Relaxed surfaces of Ti3VMg4N8 (P63/mmc)

Miller indices refer to the conventional cell with roughly a = 3.0 Å, c = 40.0 Å. A slab's termination, or an adsorbate's site, needn't be the most stable one. Unless it was free, the lattice is the bulk crystal's, which may come from another functional.

A (1 0 -1 11) slab (40 Mg, 80 N, 30 Ti and 10 V atoms, net moment 3.2 μB), relaxed in r2SCAN with the first 73 atoms held:
160
Lattice="2.9757 0 0 1.4878 49.1586 0 0 0 27.4444" pbc="T T F"
N 1.488 20.141 11.451
Ti 2.976 24.766 11.561
N 1.488 29.397 11.675
Mg 2.976 33.864 11.674
N 1.488 38.332 11.673
V 2.976 42.997 11.812
N 1.488 44.473 11.802
N 2.976 1.374 11.873
Mg 1.488 2.972 11.949
N 2.976 7.439 11.948
Mg 2.976 46.067 11.875
Ti 2.976 49.098 11.912
N 2.976 4.57 12.026
Ti 1.488 6.004 11.987
Mg 1.488 9.037 12.025
N 2.976 13.505 12.024
N 1.488 47.663 11.95
N 2.976 10.635 12.101
Ti 1.488 12.07 12.062
Mg 1.488 15.101 12.099
N 2.976 16.694 12.172
V 1.488 18.17 12.162
N 2.976 22.836 12.301
Mg 1.488 27.303 12.3
N 2.976 31.771 12.299
Ti 1.488 36.401 12.413
N 2.976 41.026 12.523
Mg 2.976 20.744 12.928
N 1.488 25.21 12.926
Ti 2.976 29.841 13.04
N 1.488 34.471 13.154
Mg 2.976 38.937 13.151
N 2.976 18.655 13.556
Ti 1.488 23.28 13.666
N 2.976 27.911 13.78
Mg 1.488 32.378 13.779
N 2.976 36.846 13.778
V 1.488 41.511 13.917
N 2.976 42.987 13.907
Mg 1.488 44.581 13.981
Ti 1.488 47.612 14.017
N 2.976 49.047 13.978
Mg 2.976 1.486 14.055
N 1.488 3.084 14.131
Ti 2.976 4.518 14.092
N 1.488 5.953 14.054
Mg 2.976 7.551 14.13
N 1.488 12.019 14.129
N 2.976 46.177 14.056
N 1.488 9.149 14.206
Ti 2.976 10.584 14.168
Mg 2.976 13.615 14.204
N 1.488 15.208 14.278
V 2.976 16.684 14.268
N 1.488 21.35 14.407
Mg 2.976 25.817 14.406
N 1.488 30.285 14.405
Ti 2.976 34.915 14.519
N 1.488 39.54 14.628
Mg 1.488 19.258 15.033
N 2.976 23.724 15.031
Ti 1.488 28.355 15.145
N 2.976 32.985 15.259
Mg 1.488 37.451 15.257
N 1.488 17.169 15.662
Ti 2.976 21.794 15.772
N 1.488 26.425 15.886
Mg 2.976 30.892 15.885
N 1.488 35.36 15.884
V 2.976 40.025 16.022
N 1.488 41.501 16.013
Mg 2.976 43.095 16.086
N 1.488 47.561 16.084
Ti 2.976 27.322 7.35
N 1.488 32.151 7.515
N 2.976 25.636 8.034
Mg 1.488 30.229 8.124
N 1.488 28.142 8.338
Ti 2.976 32.52 8.59
Mg 2.976 23.514 8.825
N 1.488 37.267 9.068
N 2.976 21.365 9.418
Ti 1.488 26.063 9.438
N 2.976 30.76 9.521
N 1.488 2.822 9.746
Mg 1.488 35.323 9.668
N 2.976 45.564 9.675
Mg 2.976 4.498 9.819
N 1.488 8.921 9.829
Mg 1.488 47.582 9.759
N 2.976 49.124 9.808
Ti 2.976 1.502 9.896
N 1.488 6.091 9.916
Mg 2.976 10.564 9.889
N 1.488 14.992 9.899
Ti 2.976 7.582 9.979
N 1.488 12.163 10.002
Mg 2.976 16.65 9.961
N 1.488 18.265 10.008
V 1.488 44.417 9.993
Ti 2.976 13.656 10.055
N 1.488 24.216 10.101
N 1.488 33.255 10.094
Ti 2.976 37.645 10.147
V 2.976 19.755 10.163
Mg 2.976 28.769 10.212
N 1.488 42.535 10.442
N 2.976 26.689 10.727
Mg 1.488 22.131 10.84
Ti 1.488 31.395 10.931
N 2.976 35.866 11.038
Mg 1.488 40.545 11.193
N 2.976 4.478 16.194
Mg 1.488 12.157 16.242
N 2.976 13.704 16.235
N 1.488 44.678 16.205
Ti 2.976 46.161 16.206
Mg 2.976 49.136 16.175
N 2.976 1.575 16.281
Ti 1.488 3.081 16.279
Mg 1.488 6.059 16.257
Ti 1.488 9.165 16.332
N 2.976 10.574 16.286
V 1.488 15.277 16.262
N 2.976 7.67 16.376
Mg 1.488 24.355 16.364
N 2.976 19.822 16.453
N 2.976 28.908 16.514
Ti 1.488 33.405 16.641
N 2.976 38.078 16.593
N 1.488 22.469 16.921
Mg 2.976 17.794 17.011
Mg 2.976 36.093 17.289
Ti 2.976 27.155 17.433
N 1.488 31.562 17.535
N 2.976 15.637 17.711
Mg 1.488 29.503 17.908
V 1.488 38.479 17.945
N 2.976 34.104 18.001
V 2.976 13.821 18.051
N 2.976 39.917 18.139
Ti 1.488 44.517 18.15
Ti 2.976 1.443 18.224
Mg 1.488 41.542 18.214
N 2.976 46.04 18.212
N 1.488 2.959 18.296
Ti 2.976 7.558 18.318
N 2.976 43.19 18.305
Mg 1.488 47.644 18.345
N 1.488 0.109 18.39
Mg 2.976 4.573 18.423
N 1.488 9.114 18.397
Mg 2.976 10.678 18.437
N 1.488 12.689 18.431
N 1.488 6.232 18.483
N 1.488 27.548 18.496
N 1.488 36.917 18.709
Ti 2.976 32.433 19.043
Mg 1.488 34.841 19.337
N 1.488 32.919 20.067
